Relaxed structures: Fe3V on amorphous HfO2

The learned potential PET-MAD made the oxide and the electrode by melting and quenching. DFT then relaxed the atoms toward forces of 0.1 eV/Å.

A periodic stack of oxide and electrode (Fe74Hf42O84V25), relaxed in r2SCAN:
225
Lattice="10.5 0 0 0 10.5 0 0 0 25.1657" pbc="T T T"
Hf 4.491 10.269 0.034
Hf 0.898 1.3 0.247
Hf 10.091 8.522 0.416
O 7.694 5.224 0.639
O 9.436 2.051 0.668
Hf 7.509 1.166 0.81
O 5.298 2.052 1.015
O 0.953 9.924 0.958
O 10.285 4.433 1.056
O 1.168 7.455 1.207
O 8.728 9.888 1.342
O 2.16 5.159 1.529
O 6.139 10.205 1.555
O 6.621 7.275 1.749
O 3.672 9.517 1.731
O 5.488 4.603 1.904
O 9.299 7.282 1.904
O 1.129 2.139 2.101
O 7.575 2.911 2.245
Hf 0.483 5.843 2.444
Hf 9.646 3.033 2.579
Hf 7.894 8.603 2.636
Hf 1.991 8.795 2.557
Hf 7.192 5.443 2.659
Hf 5.432 2.77 2.868
O 3.807 1.341 3.241
O 9.068 4.923 3.302
Hf 4.934 10.141 3.265
O 1.088 10.128 3.606
Hf 2.259 2.57 3.694
O 9.109 1.55 3.846
O 3.909 3.808 3.786
O 0.842 4.097 3.764
O 1.124 7.27 3.776
O 6.277 1.195 3.857
O 6.472 9.092 4.021
O 3.612 8.838 4.229
O 7.481 6.756 4.273
O 9.185 8.956 4.283
O 6.599 4.178 4.426
Hf 10.278 0.262 4.868
O 1.089 1.832 5.176
Hf 7.457 2.105 5.237
Hf 0.251 7.641 5.545
O 9.025 3.421 5.629
Hf 4.672 4.255 5.614
Hf 8.291 5.405 5.619
Hf 7.517 8.857 5.722
O 8.123 0.273 5.915
O 10.363 5.622 5.9
O 5.539 2.474 6.021
Hf 0.659 3.711 6.032
O 2.708 3.846 5.983
Hf 4.004 7.928 6.039
O 4.981 6.2 6.066
O 2.087 7.285 6.289
O 0.315 9.494 6.338
O 8.788 7.416 6.363
O 5.661 9.09 6.526
Fe 8.769 3.119 7.598
Fe 7.773 0.74 7.846
V 5.598 2.496 7.926
Fe 3.039 3.482 7.915
Fe 4.013 10.221 7.882
Fe 10.127 5.469 8.137
V 5.455 5.864 8.089
V 1.937 7.091 8.197
Fe 0.133 9.651 8.229
V 8.93 7.549 8.297
Fe 7.656 5.063 8.451
V 6.039 8.836 8.501
Fe 0.749 3.368 8.618
Fe 1.674 1.186 8.788
Fe 3.951 7.907 8.771
Fe 9.758 1.351 8.918
Fe 3.978 1.498 9.277
Fe 3.448 5.461 9.251
Fe 7.325 2.727 9.469
Fe 2.26 9.483 9.463
Fe 8.495 9.553 9.494
Fe 7.265 7.131 9.698
Fe 6.165 0.613 9.845
Fe 9.351 3.749 9.91
Fe 1.133 5.4 9.94
Fe 0.372 7.841 9.968
Fe 4.973 3.752 10.127
Fe 2.6 3.168 10.365
Fe 9.262 5.96 10.628
Fe 5.105 6.951 10.577
V 4.373 9.769 10.643
Fe 0.165 10.216 10.735
Fe 6.974 4.867 10.81
Fe 2.745 7.345 10.782
Fe 0.411 2.2 10.859
V 8.382 1.032 11.058
Fe 6.727 9.016 11.103
Fe 2.307 0.763 11.268
Fe 4.495 1.714 11.585
V 8.988 8.13 11.571
Fe 2.975 5.165 11.665
Fe 6.601 2.571 11.806
Fe 0.604 4.297 11.988
V 8.81 3.585 12.182
Fe 0.719 6.622 12.155
Fe 7.026 6.777 12.187
Fe 2.332 9.091 12.172
Fe 6.307 0.244 12.645
V 4.675 8.51 12.773
V 10.491 1.304 12.937
V 2.398 2.568 12.902
Fe 4.504 3.758 12.903
Fe 4.849 6.069 12.864
Fe 8.71 10.086 12.949
Fe 9.033 5.935 13.237
Fe 0.284 8.743 13.168
Fe 3.999 0.145 13.254
Fe 6.729 4.385 13.302
V 2.591 7.079 13.59
V 7.006 8.593 13.73
V 8.064 1.764 13.888
Fe 1.766 0.017 13.972
Fe 2.342 4.782 13.987
Fe 10.428 3.597 14.113
V 5.335 2.008 14.152
Fe 9.03 8.095 14.582
V 0.321 5.896 14.745
Fe 6.971 6.259 14.656
Fe 4.987 7.702 14.931
Fe 10.176 10.413 14.956
Fe 1.5 2.082 15.095
V 8.366 4.186 15.115
Fe 4.631 5.467 15.191
V 3.162 9.12 15.339
Fe 3.641 3.351 15.431
V 5.585 10.133 15.427
Fe 3.479 0.979 15.508
Fe 0.871 8.283 15.529
Fe 7.96 10.179 15.458
Fe 6.08 3.75 15.688
Fe 9.79 2.106 15.892
Fe 2.689 6.506 16.026
Fe 7.322 1.825 16.153
Fe 1.373 4.117 16.305
Fe 9.119 6.517 16.305
Fe 7.148 7.972 16.363
Fe 1.329 0.087 16.745
V 6.831 5.494 16.978
V 5.161 2.02 17.128
Fe 9.582 4.269 17.069
V 9.571 8.903 17.246
V 4.846 7.884 17.278
Fe 2.507 2.166 17.381
V 0.932 6.378 17.367
Fe 3.651 4.701 17.464
Fe 8.927 0.771 17.598
Fe 2.338 8.497 17.555
Fe 6.687 10.003 17.632
Fe 4.002 10.297 17.662
O 10.468 10.333 18.554
O 6.799 5.264 18.874
O 5.59 2.397 19.012
Hf 7.553 3.326 19.005
O 9.482 3.762 19.03
Hf 0.923 3.981 19.079
Hf 7.38 7.312 19.152
O 5.298 7.419 19.152
O 9.261 8.259 19.248
O 7.947 1.251 19.302
O 2.023 2.239 19.33
O 1.288 5.975 19.309
O 2.195 8.743 19.428
O 3.349 4.652 19.511
O 7.083 9.373 19.55
O 3.839 0.149 19.707
Hf 1.593 0.293 19.792
Hf 0.535 7.735 19.949
Hf 3.859 2.818 20.006
Hf 5.967 0.547 20.082
Hf 4.103 8.554 20.261
Hf 8.983 10.173 20.364
O 10.302 1.267 20.664
O 8.045 6.405 20.936
O 7.152 3.556 21.015
O 0.54 9.46 21.12
O 0.883 3.961 21.215
O 5.041 1.858 21.448
Hf 2.432 5.45 21.403
O 4.481 6.195 21.518
O 5.366 9.444 21.55
O 7.429 0.542 21.616
O 0.476 6.606 21.566
O 3.259 3.642 21.825
Hf 6.474 5.375 21.797
O 2.834 8.099 21.787
O 2.249 1.001 21.905
O 8.634 8.794 21.889
Hf 0.261 2.309 22.272
Hf 9.348 6.889 22.7
Hf 6.927 2.218 22.77
O 6.303 7.279 22.807
O 8.965 2.844 22.916
Hf 7.003 9.373 22.929
Hf 1.592 9.578 22.968
Hf 3.622 2.113 23.112
O 5.672 3.885 23.06
Hf 4.215 7.35 23.323
O 7.877 5.466 23.364
O 2.607 5.96 23.406
O 0.267 0.552 23.584
O 5.234 1.068 23.739
O 0.322 8.256 23.692
O 10.341 5.526 23.964
O 7.603 0.417 24.138
O 0.991 3.028 24.128
O 3.21 8.988 24.106
O 8.39 8.029 24.337
O 5.658 8.743 24.506
O 3.479 3.58 24.623
Hf 9.005 4.091 24.636
O 2.794 0.951 24.67
O 7.184 2.908 24.732
O 5.016 6.003 24.703
Hf 1.732 4.82 24.842
Hf 6.843 6.863 24.92
Hf 5.37 3.967 25.139

A periodic stack of oxide and electrode (Fe74Hf42O84V25), relaxed in r2SCAN:
225
Lattice="10.5 0 0 0 10.5 0 0 0 25.1567" pbc="T T T"
Hf 2.83 2.179 0.102
O 9.522 0.655 0.174
O 3.257 4.18 0.192
O 1.379 6.381 0.369
O 8.293 3.808 0.541
Hf 5.345 0.158 0.582
Hf 6.321 3.25 0.569
Hf 5.726 7.35 0.633
O 4.117 8.988 0.844
O 3.914 6.491 0.865
O 1.26 8.973 0.864
O 6.807 9.2 0.923
O 9.325 8.659 1.171
O 4.619 2.092 1.293
O 9.728 5.69 1.387
O 2.004 1.054 1.557
Hf 10.199 3.738 1.579
O 7.331 6.599 1.689
Hf 0.02 10.401 1.752
Hf 0.362 7.3 1.977
O 5.488 4.492 2.094
Hf 3.475 4.858 2.15
O 1.592 3.765 2.333
O 10.211 1.913 2.453
O 7.034 2.497 2.499
O 5.413 0.089 2.594
Hf 7.739 8.583 2.674
O 8.643 10.471 2.798
O 2.18 7.985 2.915
O 5.506 8.055 2.984
Hf 3.81 9.266 3.043
Hf 7.218 4.899 3.204
O 9.456 7.784 3.445
Hf 1.914 1.866 3.466
Hf 5.284 1.927 3.53
O 9.071 3.906 3.503
O 3.623 3.215 3.564
O 0.836 5.995 3.629
Hf 8.497 1.725 3.703
O 0.825 0.005 3.751
O 3.82 5.925 3.765
O 3.545 0.646 4.052
O 7.229 6.514 4.301
O 6.149 3.922 4.521
O 7.418 8.988 4.638
O 6.708 1.17 4.752
Hf 2.277 6.992 4.759
Hf 0.285 4.461 4.896
O 3.735 8.453 4.88
O 0.829 2.542 4.988
Hf 5.716 7.761 5.121
Hf 4.332 4.403 5.253
O 2.272 4.911 5.447
Hf 8.906 7.449 5.372
O 0.639 8.163 5.473
O 9.107 1.096 5.562
O 9.235 5.475 5.673
Hf 0.299 10.265 5.719
O 4.433 2.425 5.86
O 4.932 6.182 6.045
O 2.16 0.207 6.254
O 5.474 9.545 6.276
Hf 7.408 10.402 6.253
Hf 4.088 0.569 6.46
O 9.136 9.268 6.485
O 7.278 7.577 6.713
Fe 0.641 7.237 7.174
V 2.134 4.905 7.363
Fe 8.506 2.101 7.484
Fe 0.578 2.89 7.498
V 9.726 5.293 7.544
Fe 4.702 3.156 7.724
Fe 4.639 5.562 7.786
Fe 1.881 0.652 8.075
Fe 6.772 6.561 8.235
V 8.745 8.264 8.178
Fe 5.408 9.156 8.292
Fe 6.307 1.427 8.386
V 6.997 3.938 8.386
Fe 2.469 7.064 8.499
Fe 0.878 9.137 8.634
Fe 2.648 2.75 8.815
V 10.15 0.977 8.864
Fe 9.383 3.56 9.121
Fe 7.388 10.081 9.163
Fe 4.141 0.892 9.324
Fe 0.886 4.955 9.349
Fe 0.015 7.143 9.448
Fe 3.188 9.211 9.438
Fe 3.426 4.774 9.617
Fe 8.513 5.887 9.617
V 4.557 7.064 9.792
Fe 8.112 1.615 10.136
Fe 5.215 3.151 10.135
Fe 0.842 2.675 10.212
Fe 9.506 9.582 10.165
Fe 6.022 5.432 10.262
Fe 7.107 7.857 10.342
Fe 1.592 0.511 10.487
V 5.341 9.377 10.719
Fe 2.147 6.532 10.774
Fe 7.817 3.897 10.86
V 1.189 8.817 11.026
Fe 5.911 1.101 11.093
Fe 3.245 2.441 11.307
Fe 9.288 7.618 11.441
Fe 9.995 5.338 11.456
Fe 1.748 4.367 11.688
Fe 7.638 9.898 11.712
Fe 3.51 0.107 11.815
Fe 4.101 4.946 11.845
Fe 3.473 8.114 11.84
Fe 9.811 3.021 11.857
V 9.904 0.745 11.955
Fe 7.674 6.102 11.986
Fe 6.256 4.227 12.506
V 5.391 6.931 12.484
Fe 7.578 2.052 12.55
Fe 1.351 1.951 12.825
Fe 0.924 7.092 12.763
V 4.993 2.299 13.027
Fe 9.758 9.128 13.033
Fe 1.525 9.991 13.018
Fe 8.51 4.322 13.316
V 5.422 9.78 13.383
Fe 7.408 8.112 13.473
Fe 2.924 3.632 13.671
V 0.448 4.416 13.691
Fe 2.896 6.214 13.68
V 7.923 0.265 13.969
Fe 9.377 6.66 13.987
V 3.177 8.652 14.023
Fe 3.332 0.938 14.152
V 4.908 4.8 14.228
Fe 6.94 5.786 14.334
Fe 9.472 2.46 14.472
Fe 10.422 0.292 14.634
Fe 0.832 8.322 14.837
Fe 6.933 3.088 14.89
Fe 5.122 7.288 15.116
Fe 5.707 0.979 15.18
Fe 1.079 5.882 15.232
Fe 8.997 8.9 15.298
V 1.71 2.526 15.38
Fe 6.62 9.198 15.588
Fe 4.335 2.97 15.654
V 8.838 4.923 15.722
Fe 1.983 10.225 15.764
Fe 3.5 5.314 15.925
Fe 4.299 9.516 15.935
Fe 7.652 7.085 16.051
Fe 8.181 0.744 16.248
Fe 0.182 3.849 16.396
V 2.595 7.644 16.581
Fe 0.11 1.446 16.66
V 6.097 4.807 16.713
V 3.522 1.168 16.808
V 10.256 7.086 16.797
Fe 0.029 9.584 16.979
Fe 8.514 2.938 17.068
Fe 6.161 2.273 17.184
V 1.887 4.984 17.419
V 6.076 10.493 17.529
Fe 8.168 8.953 17.581
O 1.383 6.861 18.066
V 9.194 0.643 18.401
O 2.838 1.228 18.564
O 6.22 5.327 18.592
Hf 8.054 6.216 18.701
Hf 1.219 2.409 18.864
O 7.685 8.071 19.172
O 5.296 10.016 19.206
O 1.792 4.354 19.322
O 9.935 2.082 19.666
Hf 4.298 1.136 19.872
O 9.622 5.664 19.93
O 4.469 3.24 20.005
Hf 1.04 6.339 20.001
Hf 6.062 4.415 20.329
Hf 6.878 9.474 20.322
O 8.864 10.292 20.268
O 2.984 6.345 20.58
O 7.316 6.03 20.794
O 3.092 9.783 20.813
O 2.199 2.16 20.854
O 7.717 3.481 20.873
O 6.653 0.968 21.086
Hf 8.647 1.695 21.129
Hf 2.917 4.101 21.105
O 0.843 7.989 21.085
O 5.405 8.192 21.24
O 0.901 5.03 21.747
Hf 3.445 7.983 21.682
Hf 9.953 9.215 21.741
Hf 9.104 4.89 21.806
O 4.856 5.08 21.842
O 4.333 1.313 21.908
O 7.98 8.523 21.889
O 0.338 0.521 22.017
Hf 2.54 0.502 22.356
O 9.635 3.039 22.438
Hf 6.687 7.114 22.476
O 8.384 0.789 23.006
Hf 5.987 1.267 23.061
O 2.792 3.751 23.074
O 7.584 5.317 23.072
O 2.699 9.085 23.269
O 2.725 6.442 23.362
O 9.871 8.965 23.642
O 9.883 5.685 23.658
O 5.017 7.185 23.724
O 6.178 9.895 23.73
Hf 10.228 1.634 23.752
O 5.541 3.196 23.805
Hf 1.282 5.081 23.845
Hf 4.455 5.075 23.843
O 1.609 1.138 24.044
O 4.066 0.897 24.274
O 7.522 7.574 24.355
Hf 8.213 9.627 24.509
O 0.573 3.304 24.909
O 6.135 5.328 25.046
Hf 8.298 5.784 24.996
Hf 2.633 7.935 24.979
O 6.834 1.369 25.086

A periodic stack of oxide and electrode (Fe74Hf42O84V25), relaxed in r2SCAN:
225
Lattice="10.5 0 0 0 10.5 0 0 0 25.026" pbc="T T T"
Hf 0.818 0.285 0.1
O 4.364 9.517 0.077
O 9.152 0.349 0.326
O 6.89 5.662 0.394
Hf 4.584 5.78 0.418
O 8.922 7.347 0.378
Hf 7.415 3.731 0.472
O 6.967 9.168 0.463
O 2.719 7.38 0.625
Hf 0.595 7.209 0.892
O 5.108 1.586 1.042
Hf 3.49 3.041 1.064
O 9.394 3.16 1.219
Hf 7.23 7.404 1.547
O 2.11 9.844 1.49
O 1.513 3.655 1.738
O 5.203 7.33 1.67
Hf 3.8 8.796 1.916
O 0.518 1.028 2.008
O 4.104 4.853 2.12
Hf 9.033 1.398 2.166
O 7.106 3.047 2.323
O 0.036 5.87 2.392
O 0.174 8.348 2.538
O 7.312 0.476 2.723
O 8.191 8.436 2.941
O 4.609 10.304 2.902
Hf 5.63 1.671 2.981
O 3.702 2.512 3.029
O 7.63 5.926 3.062
Hf 1.056 9.993 3.278
Hf 0.475 4.136 3.476
O 9.28 2.799 3.732
O 2.843 8.45 3.706
O 9.664 0.209 3.913
Hf 9.518 7.061 3.857
Hf 3.906 4.35 4.064
Hf 7.746 4.231 4.163
O 2.03 5.202 4.317
Hf 7.487 9.701 4.348
O 5.752 3.378 4.364
O 2.329 0.394 4.609
O 9.575 5.144 4.64
O 5.775 8.634 4.6
O 5.911 0.725 4.879
Hf 4.133 9.918 4.889
O 4.401 6.088 5.017
O 0.851 2.785 5.1
O 0.484 7.761 5.087
Hf 2.344 7.081 5.221
O 8.152 7.814 5.373
Hf 9.559 1.641 5.489
Hf 6.184 6.977 5.745
O 7.757 2.615 5.798
O 3.679 3.271 5.835
O 7.004 5.184 5.779
O 8.391 10.375 6.016
Hf 2.159 1.756 6.242
Hf 5.614 2.3 6.231
O 3.468 8.539 6.222
O 0.483 0.559 6.45
O 4.07 0.778 6.49
Fe 3.909 5.058 7.042
V 9.017 8.556 7.043
Fe 6.685 4.939 7.697
Fe 7.979 0.272 7.806
Fe 7.949 2.82 7.754
Fe 3.062 7.415 7.813
Fe 4.506 9.434 7.843
Fe 5.571 7.049 8.175
Fe 0.74 8.322 8.202
V 0.041 0.343 8.255
V 1.275 5.514 8.321
Fe 3.924 1.26 8.373
Fe 7.92 7.038 8.466
Fe 9.188 4.917 8.649
Fe 2.429 3.432 8.763
V 6.679 9.232 8.837
Fe 10.329 2.85 8.912
V 5.056 3.482 8.991
Fe 6.165 1.305 9.052
Fe 1.823 1.246 9.228
Fe 3.971 5.633 9.254
V 2.454 9.519 9.28
Fe 10.001 7.138 9.66
Fe 9.122 9.389 9.784
Fe 8.386 1.291 9.872
Fe 7.375 3.503 9.943
Fe 4.414 7.96 9.948
Fe 2.128 7.061 10.101
V 6.2 5.845 10.259
Fe 4.544 10.309 10.295
Fe 3.787 2.102 10.628
Fe 7.526 7.809 10.635
Fe 0.365 5.173 10.717
Fe 10.481 0.893 10.774
V 2.715 4.636 10.815
Fe 8.511 5.633 10.809
Fe 0.74 8.922 10.914
Fe 1.355 2.819 11.077
Fe 6.91 10.343 11.104
Fe 5.011 4.193 11.291
V 9.568 3.311 11.376
Fe 2.17 0.461 11.534
Fe 5.904 1.952 11.827
Fe 2.979 8.748 11.814
Fe 5.506 8.513 11.983
Fe 7.386 3.978 12.291
V 4.262 6.624 12.296
V 9.626 7.558 12.258
Fe 8.298 1.488 12.364
Fe 1.475 6.637 12.374
Fe 9.881 10.188 12.604
Fe 4.577 0.113 12.694
Fe 6.833 6.336 12.702
Fe 7.798 8.86 12.693
V 3.083 2.477 12.876
Fe 3.143 4.811 13.051
Fe 9.324 5.429 13.083
Fe 0.537 1.787 13.15
V 5.306 4.012 13.588
V 0.915 4.356 13.613
Fe 2.559 0.138 13.778
Fe 6.714 0.067 13.869
Fe 9.146 3.221 13.912
V 1.201 8.646 13.851
Fe 3.625 8.379 14.141
Fe 6.977 2.407 14.245
Fe 5.992 8.204 14.332
Fe 4.759 1.8 14.507
Fe 9.205 9.011 14.558
Fe 7.35 4.773 14.73
Fe 2.584 6.33 14.683
Fe 0.101 6.835 14.731
Fe 8.103 7.008 14.719
Fe 5.076 6.024 14.787
Fe 0.52 0.247 14.912
V 8.886 0.923 14.885
Fe 3.188 3.848 15.179
Fe 0.403 2.839 15.516
V 4.723 10.197 15.535
Fe 2.515 1.613 15.559
V 9.389 4.995 15.693
Fe 5.73 3.711 16.103
V 7.418 9.264 16.126
Fe 2.415 9.768 16.087
Fe 1.124 5.199 16.267
Fe 6.448 1.262 16.355
Fe 8.407 2.729 16.381
Fe 4.497 7.854 16.396
Fe 10.37 8.986 16.489
V 1.903 7.614 16.557
Fe 6.672 6.566 16.706
V 3.789 5.381 16.758
V 4.174 2.233 17.027
V 0.427 0.898 17.167
Fe 1.846 3.273 17.259
V 9.45 7.003 17.398
Fe 8.504 0.521 17.554
Fe 7.464 4.47 17.592
V 10.027 3.707 17.919
O 2.285 7.654 18.475
O 3.635 5.264 18.718
O 7.977 7.463 18.665
O 1.492 0.267 18.799
O 4.211 2.273 18.935
Hf 1.67 5.745 18.91
Hf 0.752 8.9 19.004
Hf 6.819 9.133 19.133
Hf 6.195 1.796 19.21
O 1.268 3.597 19.202
O 6.475 3.995 19.249
O 10.384 6.831 19.222
O 7.749 0.454 19.302
Hf 5.408 5.861 19.256
O 5.268 10.451 19.464
Hf 2.347 1.839 19.563
O 9.252 4.132 19.617
O 5.151 7.87 19.851
O 9.963 8.96 20.542
Hf 3.888 9.447 20.523
Hf 8.847 7.209 20.613
O 7.027 6.063 20.678
O 1.991 8.905 20.741
O 1.616 5.414 20.934
Hf 7.686 4.093 20.976
O 7.32 8.552 20.996
O 3.341 0.803 21.069
Hf 0.247 3.827 21.137
O 6.413 2.435 21.229
O 1.206 2.031 21.257
O 4.459 5.809 21.282
O 9.065 2.692 21.733
O 9.279 5.393 21.763
Hf 5.824 7.225 21.988
O 3.67 3.439 22.312
Hf 0.599 8.896 22.28
O 4.576 8.902 22.292
Hf 2.811 5.392 22.591
O 9.532 7.655 22.688
Hf 2.553 1.746 22.798
O 6.844 4.607 22.823
Hf 5.505 3.032 22.946
O 1.906 7.308 22.894
O 9.82 10.329 22.877
O 1.241 3.955 22.957
Hf 8.818 1.53 23.297
O 2.078 10.165 23.341
O 7.339 10.454 23.264
O 4.612 1.247 23.373
O 7.213 7.388 23.407
O 4.437 6.726 23.628
Hf 8.689 5.941 23.693
Hf 3.256 8.452 23.837
O 0.194 1.918 24.001
O 8.951 3.961 24.114
Hf 8.549 9.045 24.112
O 7.045 2.136 24.295
O 0.137 5.746 24.611
O 0.329 8.829 24.646
Hf 5.873 0.289 24.672
O 2.886 4.762 24.715
O 2.391 1.883 24.885
Hf 0.516 3.782 24.929
O 5.207 3.848 24.919

A periodic stack of oxide and electrode (Fe74Hf42O84V25), relaxed in r2SCAN:
225
Lattice="10.5 0 0 0 10.5 0 0 0 24.9177" pbc="T T T"
Hf 3.014 4.618 0.147
Hf 8.672 9.304 0.066
Hf 5.406 7.02 0.314
O 1.591 0.301 0.509
O 4.163 0.518 0.571
O 6.799 8.952 0.61
O 9.645 7.668 0.844
O 1.257 5.363 0.871
O 1.763 8.094 0.959
O 2.019 2.855 1.21
O 4.567 3.47 1.171
O 6.479 1.473 1.336
O 6.944 5.979 1.289
O 4.315 8.633 1.265
O 3.833 6.217 1.394
O 10.157 2.31 1.636
O 9.271 4.89 1.555
O 9.528 10.006 1.774
Hf 2.563 1.114 2.134
Hf 8.466 1.336 2.139
Hf 5.589 10.103 2.055
Hf 0.524 4.035 2.257
Hf 10.475 8.348 2.584
O 7.538 3.131 2.831
Hf 3.239 7.723 2.795
O 4.399 1.172 2.95
Hf 5.54 2.97 2.857
O 1.974 9.702 2.928
Hf 7.955 5.252 3.149
O 7.29 10.366 3.107
O 1.38 7.003 3.278
O 8.974 7.131 3.296
O 5.892 4.911 3.391
O 2.112 4.143 3.609
O 4.912 8.908 3.588
O 1.629 1.661 3.818
O 9.719 4.164 3.915
O 9.187 1.326 4.023
O 3.766 6.376 4.161
O 10.114 9.191 4.573
O 4.764 3.051 4.808
Hf 1.912 5.731 4.801
Hf 1.529 10.287 4.875
Hf 7.814 0.13 5.064
O 7.533 5.888 5.09
Hf 5.336 5.409 5.248
O 2.87 8.728 5.185
O 5.855 0.533 5.283
Hf 2.672 2.79 5.262
Hf 8.881 7.439 5.331
Hf 9.711 2.761 5.403
O 0.068 6.347 5.407
O 7.228 8.735 5.489
O 3.16 0.821 5.641
Hf 4.918 9.182 5.609
O 0.973 3.79 5.902
O 0.368 1.156 6.026
O 7.796 2.093 6.019
O 3.398 4.724 6.008
O 5.23 7.217 6.154
Hf 5.826 2.253 6.516
Fe 10.103 9.912 6.712
O 6.059 4.249 6.791
Fe 2.16 8.18 6.868
Fe 0.708 6.25 7.119
Fe 3.554 0.905 7.458
Fe 7.81 8.832 7.567
V 2.679 5.046 7.721
Fe 8.082 0.871 7.818
Fe 0.276 3.959 7.855
Fe 10.466 1.588 7.998
V 4.964 7.204 8.023
Fe 10.208 7.988 8.025
Fe 8.261 6.322 8.093
Fe 5.736 10.371 8.178
V 1.623 9.895 8.399
Fe 8.461 3.278 8.516
Fe 3.926 9.073 8.631
Fe 2.091 2.414 8.705
Fe 6.287 4.596 8.683
Fe 2.257 7.25 8.996
Fe 9.736 9.963 9.068
Fe 0.181 6.005 9.368
V 6.285 1.785 9.542
Fe 4.226 3.197 9.488
Fe 4.154 5.545 9.473
Fe 3.696 0.848 9.776
Fe 6.55 7.226 9.78
V 7.527 9.83 9.759
Fe 1.973 4.52 10.016
Fe 8.955 1.429 10.058
Fe 8.409 5.157 10.11
Fe 8.865 7.707 10.153
Fe 0.915 0.784 10.329
V 10.457 3.371 10.259
Fe 0.568 8.402 10.407
Fe 4.18 7.436 10.698
Fe 5.364 9.53 10.701
V 2.687 9.328 10.787
Fe 7.745 3.115 11.076
Fe 2.424 2.394 11.252
V 5.833 5.213 11.31
V 2.136 6.526 11.335
Fe 9.57 10.019 11.495
Fe 5.269 2.848 11.62
Fe 10.331 6.131 11.652
Fe 7.179 0.86 11.774
Fe 3.548 4.527 11.846
Fe 7.434 8.842 11.872
V 4.445 0.722 12.022
Fe 7.835 6.436 12.167
V 10.086 1.78 12.435
Fe 5.632 7.527 12.435
Fe 9.441 4.244 12.542
Fe 2.088 0.306 12.638
Fe 1.303 4.097 12.582
Fe 1.295 8.276 12.685
Fe 9.463 8.048 12.754
Fe 3.678 8.832 12.833
Fe 7.219 4.235 13.1
Fe 5.797 9.785 13.274
Fe 3.459 2.408 13.475
V 3.659 6.392 13.549
Fe 8.204 2.274 13.71
Fe 4.948 4.23 13.74
Fe 0.151 10.203 13.724
Fe 5.966 1.882 13.778
Fe 8.284 10.374 13.814
V 0.892 6.145 14.005
Fe 6.284 6.139 14.11
Fe 1.274 1.997 14.192
Fe 7.44 8.21 14.42
V 8.826 6.117 14.553
V 3.785 0.217 14.672
Fe 2.502 4.244 14.737
V 9.78 3.694 14.833
V 2.187 8.566 14.756
Fe 10.065 8.354 14.875
V 4.912 8.101 15.157
Fe 6.429 0.036 15.341
Fe 9.775 1.189 15.466
Fe 7.145 4.17 15.472
V 4.968 2.794 15.703
Fe 4.71 5.412 15.727
Fe 1.217 10.385 15.811
Fe 2.91 1.953 16.04
V 7.597 1.841 16.08
Fe 2.669 6.602 16.152
Fe 0.699 4.97 16.255
Fe 6.894 6.66 16.383
V 8.843 9.277 16.508
V 0.497 7.402 16.597
Fe 4.763 0.505 16.845
V 0.889 2.386 16.761
Fe 3.229 9.019 16.919
Fe 8.934 5.569 16.958
Fe 6.254 8.913 16.983
V 3.076 4.297 17.051
Fe 9.191 3.262 17.244
V 6.142 4.695 17.459
Fe 4.643 7.004 17.494
O 10.061 8.342 18.027
O 0.907 1.644 18.526
Hf 0.798 9.963 18.539
O 4.84 1.047 18.688
O 2.837 9.98 18.694
O 3.135 3.875 18.895
O 8.655 5.903 18.909
Hf 2.931 1.824 19.008
O 6.786 9.148 18.968
O 9.533 3.369 19.125
O 6.437 3.919 19.178
Hf 6.966 7.138 19.171
Hf 4.693 9.418 19.366
O 4.903 7.289 19.55
O 9.676 0.036 19.554
Hf 10.388 6.968 19.632
Hf 3.417 5.735 19.682
O 7.78 1.568 19.843
Hf 5.922 2.142 20.064
O 1.597 6.112 20.066
Hf 8.174 4.343 20.255
O 0.916 8.676 20.292
Hf 10.152 1.885 20.357
O 8.658 8.028 20.418
O 1.77 0.86 20.579
Hf 7.956 10.055 20.561
O 5.875 0.11 20.783
O 3.971 2.228 20.788
O 6.963 5.924 21.065
O 1.166 3.247 21.2
O 9.675 5.764 21.233
O 3.772 9.11 21.163
O 4.232 5.097 21.3
O 6.66 3.223 21.706
O 9.157 3.234 21.658
Hf 1.893 9.664 21.731
O 8.893 0.679 21.943
O 7.075 8.833 22.226
Hf 2.576 2.153 22.273
Hf 8.333 7.143 22.309
Hf 0.271 4.46 22.616
Hf 5.632 4.835 22.559
Hf 5.288 9.782 22.567
O 0.937 0.891 22.892
O 3.421 0.286 23.009
Hf 8.079 2.095 23.08
O 1.649 5.751 23.302
O 6.3 0.917 23.386
O 4.12 3.16 23.406
O 9.54 8.411 23.361
O 1.723 8.542 23.366
O 6.928 6.283 23.617
O 9.503 5.88 23.696
O 1.612 3.258 23.758
O 4.595 8.38 23.785
O 9.529 3.334 24.038
O 4.53 5.597 24.064
O 6.835 3.515 24.251
Hf 0.665 7.107 24.443
O 8.884 0.893 24.673
Hf 0.457 1.798 24.686
Hf 5.245 2.082 24.686
Hf 2.966 9.389 24.765
Hf 8.135 4.992 24.89
